Relaxed structures: P6/mmm YSi2(10-10) on Pnnm CaCl2(100)

5 cells of YSi2(10-10) on 3 of CaCl2(100), with [1-210] along [001]; the film is strained by +1.9% and −2.3% in the plane and −0.3% along its normal. The learned potential PET-MAD placed the film on the substrate, for up to three pairs of terminations. DFT then relaxed up to 6 Å on each side of the interface, with the rest of the substrate held and the rest of the film rigid, and the same atoms of each slab alone.

The interface (18 Ca, 36 Cl, 40 Si and 20 Y atoms), relaxed in r2SCAN+rVV10:
114
Lattice="4.1424 0 0 0 19.4138 0 0 0 46.08" pbc="T T F"
Cl 4.139 2.683 6.607
Cl 4.139 9.155 6.607
Cl 4.139 15.626 6.607
Ca 2.068 3.172 8.179
Ca 2.068 9.644 8.179
Ca 2.068 16.115 8.179
Cl 2.07 0.932 9.732
Cl 4.141 4.245 9.693
Cl 2.07 7.404 9.732
Cl 4.141 10.716 9.693
Cl 2.07 13.875 9.732
Cl 4.141 17.187 9.693
Ca 4.14 6.452 11.275
Ca 4.14 12.923 11.275
Ca 4.14 19.394 11.275
Cl 2.071 5.391 12.701
Cl 2.071 11.862 12.701
Cl 2.071 18.333 12.701
Cl 0 2.155 12.956
Cl 0 8.626 12.956
Cl 0 15.098 12.956
Ca 2.071 3.236 14.379
Ca 2.071 9.707 14.379
Ca 2.071 16.178 14.379
Cl 0 4.316 15.802
Cl 0 10.787 15.802
Cl 0 17.259 15.802
Cl 2.071 1.081 16.058
Cl 2.071 7.552 16.058
Cl 2.071 14.023 16.058
Ca 0 0 17.481
Ca 0 6.471 17.481
Ca 0 12.943 17.481
Cl 2.071 5.391 18.904
Cl 2.071 11.862 18.904
Cl 2.071 18.333 18.904
Cl 0 2.155 19.16
Cl 0 8.626 19.16
Cl 0 15.098 19.16
Ca 2.071 16.208 20.486
Ca 2.071 9.734 20.619
Ca 2.071 3.157 20.667
Cl 0 17.504 21.636
Cl 0 4.442 21.873
Cl 4.142 10.978 21.926
Cl 2.07 14.232 22.271
Cl 2.07 7.836 22.655
Cl 2.071 1.141 22.837
Ca 4.141 13.159 23.644
Ca 4.141 6.41 23.793
Ca 4.142 18.947 23.848
Cl 2.07 17.153 24.516
Cl 2.07 4.939 24.759
Cl 2.07 11.959 24.789
Si 4.141 14.595 26.627
Si 4.141 7.488 26.713
Si 4.141 2.889 26.781
Si 4.141 10.197 26.783
Si 4.141 18.826 26.817
Y 2.07 16.689 27.332
Y 2.07 4.939 27.531
Y 2.07 12.543 27.519
Y 2.07 1.121 28.026
Y 2.07 8.803 28.217
Si 4.141 6.779 28.927
Si 4.141 14.678 28.883
Si 4.141 3.06 29.041
Si 4.141 10.793 29.013
Si 4.142 18.469 29.016
Si 2.07 14.617 30.11
Si 2.07 3.077 30.161
Si 2.07 6.752 30.174
Si 2.07 10.843 30.181
Si 2.07 18.475 30.156
Y 4.141 12.701 31.341
Y 4.141 16.562 31.33
Y 4.141 1.047 31.368
Y 4.141 4.921 31.381
Y 4.141 8.797 31.372
Si 2.07 2.985 32.456
Si 2.07 6.868 32.456
Si 2.07 10.75 32.456
Si 2.07 14.633 32.456
Si 2.07 18.516 32.456
Si 4.14 2.98 33.612
Si 4.14 6.863 33.612
Si 4.14 10.745 33.612
Si 4.14 14.628 33.612
Si 4.14 18.511 33.612
Y 2.068 1.041 34.735
Y 2.068 4.924 34.735
Y 2.068 8.806 34.735
Y 2.068 12.689 34.735
Y 2.068 16.572 34.735
Si 4.138 2.983 35.936
Si 4.138 6.865 35.936
Si 4.138 10.748 35.936
Si 4.138 14.631 35.936
Si 4.138 18.514 35.936
Si 2.069 2.985 37.115
Si 2.069 6.867 37.115
Si 2.069 10.75 37.115
Si 2.069 14.633 37.115
Si 2.069 18.516 37.115
Y 4.138 1.04 38.323
Y 4.138 4.923 38.323
Y 4.138 8.805 38.323
Y 4.138 12.688 38.323
Y 4.138 16.571 38.323
Si 2.063 2.979 39.397
Si 2.063 6.862 39.397
Si 2.063 10.745 39.397
Si 2.063 14.628 39.397
Si 2.063 18.51 39.397

The strained slab of P6/mmm YSi2(10-10) alone (40 Si and 20 Y atoms), relaxed in r2SCAN+rVV10:
60
Lattice="4.1424 0 0 0 19.4138 0 0 0 25.92" pbc="T T F"
Si 4.14 2.969 6.667
Si 4.14 6.852 6.667
Si 4.14 10.735 6.667
Si 4.14 14.617 6.667
Si 4.14 18.5 6.667
Y 2.069 1.028 7.773
Y 2.069 4.911 7.773
Y 2.069 8.793 7.773
Y 2.069 12.676 7.773
Y 2.069 16.559 7.773
Si 4.14 2.97 8.938
Si 4.14 6.852 8.938
Si 4.14 10.735 8.938
Si 4.14 14.618 8.938
Si 4.14 18.501 8.938
Si 2.069 2.969 10.085
Si 2.069 6.852 10.085
Si 2.069 10.734 10.085
Si 2.069 14.617 10.085
Si 2.069 18.5 10.085
Y 4.14 1.028 11.283
Y 4.14 4.911 11.283
Y 4.14 8.794 11.283
Y 4.14 12.677 11.283
Y 4.14 16.559 11.283
Si 2.07 2.972 12.384
Si 2.07 6.855 12.384
Si 2.07 10.737 12.384
Si 2.07 14.62 12.384
Si 2.07 18.503 12.384
Si 4.139 2.967 13.539
Si 4.139 6.85 13.539
Si 4.139 10.732 13.539
Si 4.139 14.615 13.539
Si 4.139 18.498 13.539
Y 2.067 1.028 14.662
Y 2.067 4.911 14.662
Y 2.067 8.794 14.662
Y 2.067 12.676 14.662
Y 2.067 16.559 14.662
Si 4.137 2.97 15.864
Si 4.137 6.853 15.864
Si 4.137 10.735 15.864
Si 4.137 14.618 15.864
Si 4.137 18.501 15.864
Si 2.068 2.972 17.043
Si 2.068 6.854 17.043
Si 2.068 10.737 17.043
Si 2.068 14.62 17.043
Si 2.068 18.503 17.043
Y 4.137 1.027 18.25
Y 4.137 4.91 18.25
Y 4.137 8.793 18.25
Y 4.137 12.675 18.25
Y 4.137 16.558 18.25
Si 2.062 2.966 19.325
Si 2.062 6.849 19.325
Si 2.062 10.732 19.325
Si 2.062 14.615 19.325
Si 2.062 18.497 19.325
